Relaxed structures: amorphous SiO2/HfO2 with an oxide layer of 75% Sm and 25% Dy

Each slab has the added oxide between SiO2 below and HfO2 above. Learned potentials melted, quenched and relaxed it. DFT then relaxed only its middle, for up to 12 steps.

A slab (Dy2Hf24O108Si24Sm6), relaxed in r2SCAN:
164
Lattice="10.5 0 0 0 10.5 0 0 0 29" pbc="T T F"
O 1.267 0.123 5.2
O 0.49 7.967 5.305
O 6.557 0.323 5.395
O 2.345 2.781 5.372
O 9.202 10.196 5.441
O 3.813 0.568 5.512
O 9.549 5.747 5.693
Si 2.338 1.19 5.83
O 5.148 8.707 5.801
Si 0.176 9.542 5.773
O 1.743 5.409 5.858
O 7.135 4.186 6.019
O 4.388 4.452 6.086
Si 0.481 6.482 6.091
O 7.004 6.656 6.114
Si 5.132 10.328 6.058
Si 2.765 4.144 6.228
Si 7.849 10.387 6.326
Si 8.097 5.47 6.394
Si 6.256 7.944 6.733
Si 5.749 4.013 6.909
O 7.51 8.94 6.997
O 1.971 1.234 7.413
O 0.181 9.492 7.387
O 5.652 2.505 7.463
O 7.8 0.941 7.587
O 5.297 0.058 7.683
O 0.517 6.892 7.665
O 2.685 3.723 7.798
O 8.501 5.274 7.969
O 5.387 7.601 8.063
Si 6.307 1.23 8.235
O 5.978 4.854 8.3
Si 2.272 2.344 8.543
Si 0.326 8.301 8.455
Si 7.366 5.036 9.12
O 0.824 2.7 9.281
O 9.511 8.329 9.408
O 1.623 8.564 9.411
Si 5.72 7.32 9.622
O 3.301 1.98 9.725
O 6.635 1.384 9.791
O 7.074 6.427 9.89
O 7.689 3.744 10.03
O 5.997 8.79 10.249
O 4.482 6.588 10.388
Si 7.641 2.266 10.741
Si 0.246 2.68 10.782
O 9.289 1.889 10.858
Si 1.784 9.139 10.939
Si 9.542 8.58 11.017
O 2.847 10.338 11.056
Si 2.952 1.431 11.229
O 0.248 9.696 11.289
O 10.453 4.122 11.548
O 8.231 9.466 11.545
O 2.901 4.695 11.627
O 1.415 1.926 11.664
Si 4.224 5.649 11.678
Si 6.647 8.995 11.708
O 9.767 7.2 11.785
O 5.522 4.67 11.942
O 2.204 8.027 11.977
O 7.083 1.93 12.2
O 4.005 1.891 12.351
O 6.678 7.613 12.518
O 8.02 4.436 12.592
Sm 1.343 6.143 12.558
O 5.722 9.955 12.636
Si 9.553 4.09 12.983
O 3.989 6.301 13.143
Si 6.55 4.596 13.196
Sm 9.553 0.536 13.317
Hf 5.794 1.203 13.708
O 9.9 2.763 13.745
Dy 3.616 3.626 13.752
O 10.01 5.403 13.814
Dy 8.59 7.267 13.869
O 9.994 8.88 13.903
O 5.903 3.405 14.133
Sm 5.138 8.045 14.21
O 6.571 5.785 14.329
O 7.582 0.741 14.56
O 1.969 4.91 14.702
O 4.071 1.907 14.986
O 7.128 8.397 15.119
O 0.378 0.585 15.188
O 2.753 7.411 15.339
O 5.238 10.223 15.298
Sm 0.77 8.848 15.729
O 8.235 3.913 15.816
Si 2.766 5.88 15.761
O 9.612 6.941 15.937
O 4.208 5.094 16.011
Hf 6.56 4.656 16.132
Sm 10.239 4.677 16.14
Hf 7.15 10.066 16.241
Hf 3.997 0.79 16.665
O 9.186 9.535 16.683
Hf 9.986 1.048 16.873
O 2.641 9.9 16.886
O 8.041 1.44 17.325
O 2.079 5.549 17.256
O 0.169 2.861 17.381
O 7.239 6.045 17.381
O 5.729 3.455 17.599
Hf 8.935 7.597 17.669
O 7.094 8.717 17.744
O 5.67 0.566 17.827
O 3.236 2.363 17.75
Hf 3.75 4.298 17.992
O 0.542 7.989 18.091
O 0.544 0.246 18.276
O 9.784 5.797 18.464
Hf 6.9 2.068 18.77
O 4.263 8.971 18.863
Hf 2.212 9.295 18.859
O 4.812 5.553 19.018
Sm 1.39 2.159 19.171
Hf 1.114 6.072 19.193
Hf 6.707 5.644 19.325
Hf 6.095 9.3 19.334
O 2.284 4.313 19.53
O 7.527 3.844 19.698
O 7.33 0.433 19.821
O 2.321 7.471 19.832
O 7.457 7.478 19.784
O 2.602 0.441 19.86
O 1.071 2.235 21.443
O 6.317 2.24 21.449
O 1.062 5.738 21.447
O 6.314 5.734 21.434
O 1.064 9.229 21.449
O 6.317 9.23 21.442
O 3.595 2.233 21.642
O 8.843 2.237 21.637
O 3.588 5.734 21.635
O 8.841 5.737 21.646
O 3.592 9.232 21.637
O 8.842 9.238 21.65
Hf 2.479 0.483 21.928
Hf 7.73 0.487 21.933
Hf 2.478 3.983 21.926
Hf 7.727 3.987 21.927
Hf 2.474 7.484 21.931
Hf 7.729 7.486 21.927
Hf 5.063 2.234 23.031
Hf 10.314 2.236 23.026
Hf 5.065 5.733 23.019
Hf 10.312 5.735 23.034
Hf 5.063 9.231 23.024
Hf 10.315 9.235 23.036
O 1.108 0.485 23.399
O 6.356 0.483 23.4
O 1.107 3.987 23.399
O 6.357 3.99 23.399
O 1.106 7.486 23.409
O 6.356 7.48 23.395
O 3.917 0.482 23.455
O 9.168 0.492 23.46
O 3.916 3.985 23.452
O 9.165 3.984 23.456
O 3.916 7.484 23.451
O 9.165 7.487 23.461

A slab (Dy2Hf24O108Si24Sm6), relaxed in r2SCAN:
164
Lattice="10.5 0 0 0 10.5 0 0 0 29" pbc="T T F"
O 7.506 3.908 5.061
O 10.264 2.8 5.338
O 5.923 6.235 5.251
Si 8.931 3.667 5.847
Si 6.281 4.722 5.822
O 4.933 3.802 5.894
O 3.517 6.931 5.88
O 5.306 8.948 5.893
O 1.143 0.468 5.968
O 2.437 2.69 5.975
Si 5.055 7.336 6.116
O 4.754 1.205 6.186
O 9.44 5.187 6.157
Si 0.943 2.064 6.254
O 1.452 8.335 6.375
Si 3.985 2.627 6.523
O 1.377 5.684 6.699
Si 2.263 7.018 6.883
Si 4.836 10.209 6.851
Si 1.723 9.815 6.953
O 8.547 2.899 7.23
O 6.855 5.044 7.311
O 3.308 9.922 7.278
Si 10.419 5.594 7.378
O 5.298 7.05 7.703
O 0.447 2.175 7.823
O 3.798 2.827 8.128
O 10.167 6.987 8.155
O 5.816 10.239 8.157
Si 6.586 6.3 8.296
Si 9.658 3 8.408
O 7.691 7.498 8.361
O 1.031 9.946 8.375
O 2.628 7.058 8.463
O 10.247 4.505 8.56
Si 9.052 7.54 9.205
O 6.007 2.239 9.418
Si 5.787 0.565 9.598
Si 4.38 2.449 9.563
O 9.392 9.056 9.638
O 9.355 2.316 9.837
O 6.427 5.731 9.816
Si 0.446 9.511 9.775
O 4.163 0.866 9.974
Si 2.269 6.999 10.041
O 1.144 8.136 10.262
O 1.85 5.464 10.378
O 3.719 3.554 10.523
O 8.835 6.584 10.518
O 0.559 0.322 10.736
O 6.696 0.044 10.776
Si 10.455 1.862 10.96
O 1.178 2.925 10.982
Si 2.301 4.093 11.14
Si 7.427 5.979 11.091
O 3.392 7.392 11.206
O 7.644 4.606 11.925
O 6.731 7.04 12.114
O 9.748 1.656 12.376
Sm 7.49 0.88 12.687
O 2.694 4.389 12.665
Si 2.902 8.08 12.686
O 1.518 8.795 12.733
O 5.37 3.694 12.938
Dy 4.658 5.747 12.946
O 4.198 8.956 13.184
Si 6.923 4.064 13.343
O 8.685 9.539 13.29
Sm 0.404 10.457 13.459
O 2.905 6.792 13.639
Hf 7.93 7.757 13.728
O 2.905 0.658 13.849
O 7.642 2.811 13.961
O 5.662 0.506 14.061
Sm 3.418 2.849 14.205
O 6.705 5.498 14.182
Si 4.207 10.242 14.185
O 9.448 6.834 14.502
O 4.362 4.888 15.336
O 6.987 8.04 15.357
O 0.087 0.292 15.56
Sm 2.39 6.044 15.723
O 4.831 2.373 15.831
O 4.315 9.996 15.818
O 4.359 7.327 15.942
O 2.269 3.309 16.133
O 0.289 5.253 16.106
Hf 5.981 6.178 16.091
Si 9.574 6.316 16.067
O 7.935 0.568 16.242
Hf 5.906 0.805 16.297
Si 9.521 0.85 16.582
O 8.105 5.78 16.587
O 9.741 2.384 17.039
O 9.907 7.693 16.974
O 2.176 7.889 17.006
Hf 4.182 3.54 17.337
Hf 4.142 8.567 17.5
Sm 7.851 8.673 17.647
O 5.79 4.833 17.681
Hf 0.984 3.565 17.785
O 5.996 7.478 17.759
O 2.619 5.025 17.916
O 5.862 10.053 17.938
O 9.745 10.338 17.936
O 5.884 2.117 18.029
Sm 7.869 3.703 18.014
Hf 0.873 8.799 18.145
O 2.575 10.012 18.188
O 9.873 4.649 18.34
O 3.086 2.46 18.586
O 0.687 2.072 19.253
O 8.235 7.359 19.35
O 3.909 7.527 19.25
O 0.844 7.322 19.433
Hf 6.25 0.796 19.613
Hf 2.516 0.865 19.634
O 7.999 2.055 19.561
Dy 6.056 6.26 19.581
Hf 2.648 6.025 19.705
Hf 9.656 6.042 19.731
Hf 9.61 0.925 19.756
O 7.853 4.87 20.077
O 0.802 10.099 20.119
O 7.836 10.088 20.054
O 4.386 0.144 20.163
O 0.984 4.857 20.215
O 4.306 4.939 20.171
O 2.618 0.84 21.809
O 6.119 0.843 21.809
O 9.619 0.838 21.81
O 2.617 6.087 21.793
O 6.115 6.091 21.792
O 9.621 6.088 21.796
O 2.618 3.557 21.994
O 6.12 3.562 21.996
O 9.622 3.558 21.991
O 2.617 8.812 22
O 6.119 8.816 22.003
O 9.617 8.812 22
Hf 0.87 4.674 22.275
Hf 4.368 4.673 22.274
Hf 7.872 4.674 22.272
Hf 0.868 9.926 22.292
Hf 4.368 9.926 22.291
Hf 7.869 9.928 22.293
Hf 2.619 2.089 23.391
Hf 6.12 2.092 23.391
Hf 9.621 2.092 23.39
Hf 2.617 7.333 23.382
Hf 6.117 7.334 23.382
Hf 9.618 7.335 23.383
O 7.867 6.039 23.746
O 0.872 0.792 23.768
O 4.37 0.792 23.767
O 7.87 0.794 23.768
O 0.868 3.236 23.809
O 4.368 3.235 23.807
O 7.872 3.237 23.806
O 0.871 6.038 23.752
O 4.367 6.037 23.75
O 0.866 8.48 23.813
O 4.366 8.478 23.811
O 7.869 8.48 23.815

A slab (Dy2Hf24O108Si24Sm6), relaxed in r2SCAN:
164
Lattice="10.5 0 0 0 10.5 0 0 0 29" pbc="T T F"
O 0.204 5.249 5.012
O 2.096 7.242 5.145
O 9.776 2.42 5.266
O 7.37 8.236 5.35
O 7.091 1.838 5.412
O 10 7.893 5.367
O 4.869 7.239 5.481
O 8.949 10.359 5.476
Si 0.604 6.722 5.632
Si 10.411 3.842 5.848
Si 8.625 1.405 5.898
Si 8.78 8.806 5.948
O 4.255 3.054 6.017
Si 3.409 7.758 5.989
O 3.461 9.398 6.014
Si 6.324 7.329 6.202
Si 5.748 2.313 6.299
O 1.421 3.504 6.431
O 7.015 5.874 6.392
O 5.224 0.851 6.821
O 9.135 4.276 6.761
Si 2.862 2.906 6.938
Si 3.783 0.12 7.045
O 2.651 1.291 7.008
O 6.499 3.457 7.171
Si 7.624 4.631 7.215
O 0.657 6.54 7.249
O 8.755 1.414 7.541
O 3.221 7.095 7.468
O 8.639 8.682 7.597
O 6.136 8.044 7.666
Si 1.826 6.92 8.291
O 3.176 3.6 8.397
O 3.758 9.966 8.506
Si 7.291 8.768 8.556
O 7.843 4.937 8.779
O 7.026 10.352 8.804
Si 8.18 1.036 8.989
O 1.638 8.327 9.013
O 2.063 5.804 9.396
O 7.47 2.332 9.614
Si 2.647 9.443 9.645
Si 2.482 4.286 9.683
O 9.43 0.678 9.931
Si 7.658 3.901 10.025
O 1.076 3.598 10.087
O 7.36 8.181 10.078
O 1.453 10.479 10.105
O 3.602 4.221 10.82
O 6.275 4.19 10.794
Si 10.489 10.276 10.773
O 9.027 4.065 10.86
O 9.733 8.832 10.901
O 3.588 9.055 10.862
Si 0.062 3.919 11.311
Si 8.203 8.631 11.444
Si 4.939 3.617 11.511
O 4.754 1.985 11.671
Sm 5.215 10.267 11.665
O 0.582 5.242 12.101
O 7.495 9.93 12.147
O 0.127 0.168 12.331
O 0.211 2.683 12.292
O 8.123 7.444 12.543
O 4.917 4.078 13.035
Si 0.455 1.454 13.258
O 8.048 5.001 13.563
Si 0.78 5.495 13.697
Si 8.532 6.485 13.774
O 4.684 10.294 13.787
Dy 4.072 2.131 13.946
O 1.918 1.324 13.961
O 10.197 6.734 14.034
O 2.306 5.873 14.067
Sm 7.703 0.666 14.493
O 9.927 1.389 14.506
O 0.253 4.224 14.521
O 6.126 2.16 14.598
Sm 6.319 4.367 14.784
O 4.855 6.448 14.92
Si 3.487 5.572 15.199
O 8.053 6.921 15.305
O 3.87 4.003 15.368
Sm 4.766 8.769 15.502
O 10.064 9.417 15.749
O 6.804 9.654 15.802
Dy 1.019 0.486 15.908
O 8.243 2.926 16.103
Hf 9.792 7.583 16.207
Hf 10.127 3.867 16.337
O 1.161 2.592 16.621
O 0.241 5.852 16.587
O 2.929 6.243 16.572
O 2.79 9.662 16.603
O 8.933 0.968 17.877
O 8.669 7.739 17.875
O 5.696 7.987 17.929
Hf 7.631 2.599 18.032
O 6.001 4.095 17.994
O 8.671 4.471 17.972
O 0.652 7.926 18.028
Sm 7.416 9.678 17.969
O 6.189 1.104 18.094
Hf 1.75 6.048 18.12
Sm 7.113 6.125 18.19
O 1.163 0.685 18.303
O 0.59 4.249 18.324
Hf 1.928 2.718 18.526
Hf 2.125 9.335 18.489
O 3.01 4.567 18.876
O 2.985 7.475 19.041
O 3.751 2.236 19.196
O 3.731 9.86 19.519
Hf 9.996 0.8 19.646
Hf 4.813 4.122 19.608
Hf 5.091 0.859 19.734
Hf 9.851 7.852 19.723
Hf 4.774 8.005 19.694
O 8.808 2.615 19.775
Hf 9.715 4.492 19.797
O 8.878 9.614 19.81
O 5.633 6.058 20.005
O 8.588 6.183 19.983
O 0.691 6.119 20.113
O 0.869 2.498 20.201
O 0.855 9.487 20.197
O 6.14 9.566 20.165
O 6.083 2.623 20.256
O 4.873 0.828 21.84
O 10.124 0.83 21.839
O 4.873 4.329 21.842
O 10.124 4.328 21.837
O 4.873 7.827 21.838
O 10.123 7.834 21.838
O 2.152 0.833 22.034
O 7.402 0.826 22.039
O 2.152 4.332 22.036
O 7.4 4.325 22.036
O 2.151 7.834 22.031
O 7.401 7.83 22.037
Hf 1.038 2.582 22.322
Hf 6.286 2.575 22.325
Hf 1.037 6.083 22.319
Hf 6.287 6.077 22.324
Hf 1.034 9.583 22.32
Hf 6.287 9.578 22.325
Hf 3.621 0.83 23.425
Hf 8.874 0.827 23.427
Hf 3.623 4.33 23.427
Hf 8.874 4.327 23.423
Hf 3.621 7.831 23.422
Hf 8.874 7.83 23.425
O 4.918 2.578 23.799
O 10.169 2.581 23.795
O 2.477 6.083 23.846
O 4.92 6.082 23.798
O 7.729 6.077 23.847
O 10.17 6.082 23.792
O 2.47 9.582 23.85
O 4.912 9.578 23.793
O 10.165 9.583 23.795
O 2.476 2.582 23.851
O 7.727 2.579 23.852
O 7.722 9.579 23.858

A slab (Dy2Hf24O108Si24Sm6), relaxed in r2SCAN:
164
Lattice="10.5 0 0 0 10.5 0 0 0 29" pbc="T T F"
O 7.592 0.254 5.195
O 5.003 0.852 5.185
O 8.409 8.034 5.2
O 10.147 10.115 5.421
O 2.281 0.068 5.471
O 4.732 4.597 5.635
O 7.334 5.437 5.572
O 6.743 2.852 5.74
Si 8.635 9.6 5.722
Si 6.46 1.243 5.855
O 3.147 2.494 5.938
O 2.041 4.934 5.909
Si 3.574 0.929 5.984
O 9.927 5.965 6.005
Si 8.407 6.592 6.031
Si 6.264 4.363 6.19
Si 3.355 4.049 6.323
Si 0.918 10.482 6.369
Si 0.693 5.272 6.776
O 0.814 1.424 7.092
O 8.428 9.501 7.332
O 6.341 0.931 7.448
O 0.218 3.897 7.441
O 3.861 0.274 7.459
O 7.872 6.981 7.523
O 5.873 8.886 7.639
O 0.94 9.397 7.573
O 6.105 4.55 7.822
O 3.555 4.084 7.949
O 1.153 6.205 8.004
Si 7.405 8.448 8.027
Si 5.293 10.36 8.1
Si 0.314 2.493 8.182
Si 1.315 7.883 8.432
O 9.287 2.164 8.575
Si 4.897 4.13 8.863
O 2.902 7.8 8.88
O 1.387 2.604 9.338
O 7.411 8.493 9.649
O 5.35 0.202 9.678
O 5.285 2.857 9.717
O 4.637 5.547 9.66
O 0.253 8.085 9.653
Si 3.793 6.915 9.982
Si 9.087 1.454 10.126
O 9.6 10.389 10.383
Si 5.862 1.54 10.461
O 7.496 1.605 10.529
O 4.902 8.003 10.507
Si 1.191 2.665 10.936
Si 6.414 8.35 10.931
Si 10.313 8.991 10.922
O 10.083 2.321 11.121
O 2.718 6.481 11.084
O 2.2 1.461 11.361
O 1.739 4.057 11.477
O 1.162 9.216 11.803
O 5.014 1.596 11.878
O 6.958 7.144 11.881
O 6.606 9.699 11.863
O 9.385 8.131 11.979
Si 2.518 5.303 12.203
Si 3.44 1.279 12.353
O 3.452 10.191 12.751
Si 8.21 7.404 12.876
O 3.902 4.961 12.97
Si 2.063 9.35 13.135
O 1.544 5.94 13.306
Si 7.137 10.095 13.366
O 8.382 0.62 13.547
O 3.2 2.194 13.634
O 8.496 6.147 13.804
O 0.119 3.133 13.927
O 7.785 8.652 13.922
O 2.756 8.15 13.977
O 1.286 10.258 14.238
O 5.927 0.07 14.308
O 7.201 3.383 14.366
Sm 5.226 2.425 14.568
Hf 8.98 2.454 14.576
Sm 0.123 5.485 14.877
Sm 3.446 5.904 14.949
Sm 9.825 9.56 15.044
Dy 4.14 9.457 15.104
Sm 1.699 2.263 15.499
O 1.983 4.412 15.63
Sm 7.191 5.301 15.675
O 9.836 1.144 15.815
O 9.999 7.52 15.802
O 3.918 0.985 15.909
O 9.154 4.103 15.94
O 4.997 4.241 15.902
O 4.839 7.625 15.926
O 0.51 9.429 17.518
O 3.247 9.355 17.53
O 0.526 2.592 17.645
O 0.499 5.853 17.622
O 8.454 9.272 17.573
O 3.127 2.593 17.714
O 5.855 5.915 17.654
O 8.427 5.941 17.66
O 3.319 5.978 17.712
O 8.396 2.605 17.82
Hf 9.87 7.661 17.83
Hf 4.296 0.76 17.869
Dy 9.706 0.75 17.993
O 5.663 2.224 18.032
Hf 4.538 4.218 17.992
Hf 9.77 4.203 18.019
Hf 4.581 7.684 17.982
O 5.712 9.814 18.066
Hf 1.856 9.425 19.131
Hf 1.876 5.94 19.205
Hf 7.278 9.3 19.206
Hf 1.817 2.521 19.263
Hf 7.168 2.607 19.306
Hf 7.146 5.974 19.256
O 0.764 7.695 19.371
O 6.013 7.68 19.438
O 0.81 0.699 19.471
O 5.958 4.267 19.483
O 0.705 4.233 19.56
O 3.333 0.686 19.65
O 8.108 0.684 19.665
O 3.253 4.239 19.687
O 8.502 4.264 19.725
O 3.268 7.732 19.654
O 8.554 7.665 19.664
O 2.09 2.458 21.361
O 7.338 2.462 21.372
O 2.087 5.962 21.365
O 7.334 5.964 21.378
O 2.085 9.453 21.361
O 7.333 9.457 21.374
O 4.619 2.458 21.562
O 9.866 2.459 21.566
O 4.617 5.958 21.559
O 9.863 5.959 21.566
O 4.614 9.455 21.567
O 9.862 9.455 21.57
Hf 3.505 0.706 21.844
Hf 3.503 4.207 21.844
Hf 3.5 7.706 21.847
Hf 8.753 0.707 21.856
Hf 8.751 4.208 21.859
Hf 8.747 7.707 21.86
Hf 0.843 2.455 22.949
Hf 6.088 2.456 22.956
Hf 0.838 5.956 22.952
Hf 6.083 5.957 22.959
Hf 0.842 9.453 22.951
Hf 6.087 9.455 22.959
O 2.136 0.704 23.315
O 7.383 0.709 23.327
O 2.136 4.203 23.318
O 7.383 4.204 23.333
O 2.136 7.709 23.325
O 7.383 7.711 23.338
O 4.941 0.708 23.378
O 10.196 0.707 23.378
O 4.94 4.209 23.375
O 10.195 4.21 23.38
O 4.94 7.703 23.378
O 10.194 7.704 23.383

A slab (Dy2Hf24O108Si24Sm6), relaxed in r2SCAN:
164
Lattice="10.5 0 0 0 10.5 0 0 0 30" pbc="T T F"
O 1.678 7.81 5.493
O 2.26 10.498 5.726
O 1.025 2.388 5.936
O 1.518 5.007 5.991
O 9.948 6.637 5.958
O 4.038 8.484 6.145
O 7.526 5.428 6.264
Si 1.042 6.544 6.275
Si 2.509 8.99 6.251
Si 2.102 1.363 6.601
O 3.497 2.172 6.591
O 5.216 6.1 6.626
O 5.747 3.474 6.666
Si 0.705 3.779 6.71
O 9.637 4.157 6.684
O 5.687 0.768 6.751
Si 9.001 5.64 6.813
Si 6.244 4.941 7.112
Si 4.978 2.168 7.205
Si 4.938 7.596 7.154
O 6.199 8.6 7.426
O 2.074 9.091 7.804
O 1.365 6.654 7.874
Si 6.011 10.142 7.892
O 1.629 1.094 8.149
O 0.963 3.523 8.313
O 8.922 6.267 8.305
O 4.189 7.248 8.522
O 7.383 0.137 8.56
O 9.574 1.588 8.609
O 6.573 4.87 8.719
O 4.911 2.234 8.848
Si 1.471 7.997 8.799
O 4.709 10.22 8.918
Si 0.591 2.062 8.953
O 10.448 8.305 9.226
Si 8.236 1.189 9.428
O 7.452 2.549 9.581
Si 9.326 7.19 9.611
Si 4.671 1.013 9.898
Si 6.885 3.968 10.019
O 2.303 7.753 10.148
Si 3.868 7.345 10.16
O 8.151 8.144 10.291
O 0.87 2.055 10.53
O 8.652 0.381 10.747
O 3.272 1.072 10.682
O 9.986 6.193 10.723
O 4.171 5.925 10.824
O 2.953 3.691 10.899
O 5.586 3.763 10.931
O 8.004 4.633 10.916
O 5.828 0.94 11.021
Si 2.316 2.256 11.21
O 4.456 8.353 11.334
Si 8.438 9.376 11.362
Si 4.258 4.465 11.492
Si 9.212 5.226 11.789
O 9.773 9.07 12.155
O 10.132 3.984 12.386
O 7.167 9.657 12.385
Si 6.119 0.389 12.519
O 2.11 2.118 12.801
Si 4.226 8.697 12.924
O 8.568 6.071 12.984
O 4.337 4.382 13.093
O 4.687 10.277 13.061
O 6.323 1.547 13.623
O 2.741 8.748 13.578
Sm 0.619 9.333 13.719
Hf 0.631 3.073 13.838
O 5.062 7.829 14.013
Sm 3.861 1.69 14.569
O 0.561 4.955 14.638
O 0.91 1.009 14.746
Sm 5.184 5.706 14.671
O 9.419 2.449 14.939
O 10.232 7.723 14.944
Sm 9.039 5.809 15.044
O 2.994 6.136 15.095
O 2.309 3.441 15.214
O 7.102 4.739 15.338
Dy 7.115 2.624 15.391
Si 1.948 5.021 15.525
O 9.328 10.181 15.577
Si 10.076 1.129 15.682
O 3.934 0.106 16.091
Sm 3.518 8.405 16.065
O 5.113 2.529 16.177
Hf 9.987 8.569 16.671
O 1.397 8.982 16.737
O 1.487 5.448 17.018
O 4.948 6.738 16.968
O 10.323 1.389 17.244
O 8.93 6.902 17.24
O 7.538 1.724 17.323
Dy 5.153 1.033 17.832
Sm 1.659 0.301 18.327
O 3.7 9.568 18.475
O 9.926 9.587 18.543
Hf 8.71 0.885 18.653
O 3.544 4.508 18.69
Hf 4.973 6.013 18.74
O 7.015 10.146 18.696
O 10.242 4.466 18.787
O 6.928 5.141 18.852
Hf 1.659 5.506 18.94
O 3.163 1.786 18.956
Hf 8.846 5.983 19.014
O 3.072 6.902 19.405
O 0.278 6.937 19.491
O 0.237 1.482 19.74
O 5.509 2.4 19.721
O 5.484 7.601 19.856
O 8.355 2.356 19.996
O 8.392 7.578 20.133
Hf 3.665 3.205 20.185
Hf 3.624 8.697 20.184
Hf 6.865 3.697 20.325
Hf 10.218 8.691 20.323
Hf 6.877 9.007 20.285
Hf 10.241 3.22 20.362
O 1.656 9.501 20.521
O 1.676 4.241 20.642
O 5.11 4.724 20.826
O 8.684 4.754 20.848
O 8.681 10.044 20.825
O 5.138 9.958 20.866
O 3.401 8.717 22.441
O 6.898 8.72 22.441
O 10.401 8.723 22.439
O 3.399 3.467 22.452
O 6.901 3.467 22.453
O 10.401 3.469 22.455
O 3.4 0.744 22.636
O 6.9 0.744 22.639
O 10.4 0.748 22.637
O 3.401 5.991 22.646
O 6.901 5.992 22.645
O 10.401 5.994 22.635
Hf 1.65 4.877 22.936
Hf 5.15 4.878 22.937
Hf 8.651 4.877 22.937
Hf 1.649 10.129 22.923
Hf 5.149 10.128 22.921
Hf 8.65 10.131 22.922
Hf 3.4 2.21 24.031
Hf 6.9 2.21 24.033
Hf 10.401 2.21 24.035
Hf 3.401 7.466 24.028
Hf 6.901 7.466 24.027
Hf 10.401 7.465 24.022
O 1.651 3.503 24.408
O 5.149 3.503 24.406
O 8.649 3.503 24.409
O 1.649 8.756 24.394
O 5.148 8.757 24.395
O 8.647 8.756 24.391
O 1.65 1.06 24.454
O 5.149 1.061 24.452
O 8.65 1.061 24.456
O 1.646 6.316 24.457
O 5.151 6.316 24.46
O 8.654 6.317 24.457

A slab (Dy2Hf24O108Si24Sm6), relaxed in r2SCAN:
164
Lattice="10.5 0 0 0 10.5 0 0 0 30" pbc="T T F"
O 5.72 2.302 5.527
O 0.426 2.668 5.463
O 3.056 2.138 5.585
O 8.345 2.953 5.615
O 6.562 4.777 6.093
Si 6.883 3.196 6.223
Si 9.728 3.36 6.323
Si 4.426 1.811 6.376
Si 1.737 2.535 6.418
O 10.031 4.957 6.448
O 4.343 6.039 6.418
O 3.531 8.483 6.496
O 1.696 6.511 6.596
O 4.562 0.267 6.752
Si 3.181 6.99 6.998
Si 5.746 5.693 7.142
O 1.871 3.975 7.187
Si 0.891 5.282 7.288
O 1.403 1.349 7.495
O 6.633 6.939 7.63
Si 4.098 9.515 7.619
O 4.299 2.592 7.799
O 6.863 2.815 7.817
O 9.836 2.84 7.877
O 9.449 0.381 8.352
Si 0.095 1.511 8.45
O 5.412 4.876 8.503
O 5.341 8.984 8.508
Si 5.512 3.273 8.618
O 3.284 7.019 8.632
O 7.892 8.933 8.68
O 0.522 5.616 8.827
Si 6.588 8.017 8.834
O 2.936 9.624 8.77
O 10.322 8.348 8.974
Si 9.214 9.531 9.282
Si 0.337 7.008 9.733
Si 3.017 8.248 9.676
O 0.636 1.629 9.984
O 5.515 2.745 10.115
O 6.321 7.213 10.175
O 1.706 7.653 10.466
O 4.033 8.487 10.934
O 8.9 9.685 10.872
O 9.906 6.702 10.997
O 6.866 0.739 11.202
Si 6.375 2.271 11.407
Si 5.482 7.822 11.4
O 7.707 3.201 11.47
Si 0.721 1.331 11.588
Si 7.653 10.024 11.934
O 1.149 10.322 11.931
O 9.988 4.321 12.043
O 6.455 8.876 12.085
O 9.783 1.744 12.239
O 4.981 6.535 12.218
O 1.814 2.284 12.412
Si 9.942 5.888 12.402
Si 8.956 3.136 12.507
O 5.482 2.419 12.71
Sm 1.893 8.559 12.934
O 0.979 6.268 13.057
O 8.837 6.312 13.43
O 8.198 10.196 13.405
Si 4.482 6.377 13.735
O 3.262 5.235 13.838
Si 1.728 2.454 14.015
O 8.481 3.304 14.024
Si 1.697 5.471 14.32
O 3.846 7.765 14.268
O 1.079 3.971 14.44
Sm 4.986 3.345 14.536
O 5.643 5.67 14.559
O 0.647 8.811 14.68
O 0.675 1.484 14.759
O 3.033 2.424 14.943
Dy 9.635 10.465 14.922
Sm 7.94 5.224 15.161
O 1.556 6.266 15.7
O 6.483 3.626 16.1
Sm 4.529 7.88 16.625
Hf 0.85 8.103 16.633
Sm 0.52 2.881 16.651
O 8.925 6.909 16.672
O 6.423 0.976 16.804
O 9.218 4.09 16.816
O 9.275 1.403 16.89
O 6.684 8.71 16.928
O 2.573 8.975 16.861
O 9.908 9.47 16.863
O 6.376 6.19 17.043
Hf 7.634 2.58 17.235
Si 7.505 7.375 17.305
O 1.007 1.489 18.387
O 1.061 6.77 18.446
Hf 6.272 10.476 18.443
O 4.167 6.624 18.522
Hf 9.811 0.158 18.577
O 4.656 9.16 18.61
O 1.027 4.124 18.665
Dy 9.617 5.506 18.657
Sm 2.786 0.054 18.841
O 7.663 4.175 18.809
O 4.269 4.134 18.852
O 7.69 6.963 18.885
O 0.813 9.348 18.897
O 8.083 9.618 18.938
Hf 5.942 5.375 19.015
O 7.402 1.626 19.081
Hf 2.585 5.458 19.181
O 4.806 1.243 19.264
O 9.684 1.629 20.188
Hf 0.891 2.73 20.244
Hf 4.253 2.767 20.381
Hf 8.052 2.933 20.433
O 9.696 6.912 20.402
Hf 0.878 8.006 20.376
Hf 4.431 8.013 20.354
Hf 8.052 8.25 20.443
O 2.546 1.656 20.509
O 5.852 6.572 20.557
O 2.61 6.812 20.611
O 9.677 4.131 20.741
O 6.109 3.809 20.799
O 2.583 4.16 20.812
O 2.753 9.313 20.775
O 6.164 9.256 20.809
O 9.701 9.389 20.896
O 0.899 2.924 22.496
O 4.402 2.924 22.493
O 7.909 2.922 22.496
O 0.899 8.176 22.485
O 4.401 8.176 22.486
O 7.905 8.171 22.488
O 0.899 0.203 22.68
O 4.403 0.202 22.682
O 7.902 0.199 22.677
O 0.897 5.45 22.688
O 4.399 5.449 22.689
O 7.902 5.448 22.688
Hf 2.647 4.335 22.979
Hf 6.15 4.337 22.98
Hf 9.649 4.332 22.983
Hf 2.649 9.588 22.966
Hf 6.151 9.585 22.969
Hf 9.65 9.582 22.966
Hf 0.899 1.667 24.075
Hf 4.402 1.671 24.075
Hf 7.903 1.664 24.075
Hf 0.898 6.923 24.072
Hf 4.398 6.924 24.072
Hf 7.901 6.921 24.075
O 2.652 2.962 24.45
O 6.149 2.963 24.449
O 2.647 8.216 24.438
O 6.146 8.217 24.444
O 9.65 8.214 24.444
O 2.65 0.521 24.494
O 6.155 0.521 24.498
O 9.649 0.516 24.496
O 9.651 2.959 24.458
O 2.647 5.774 24.502
O 6.15 5.777 24.502
O 9.648 5.772 24.505
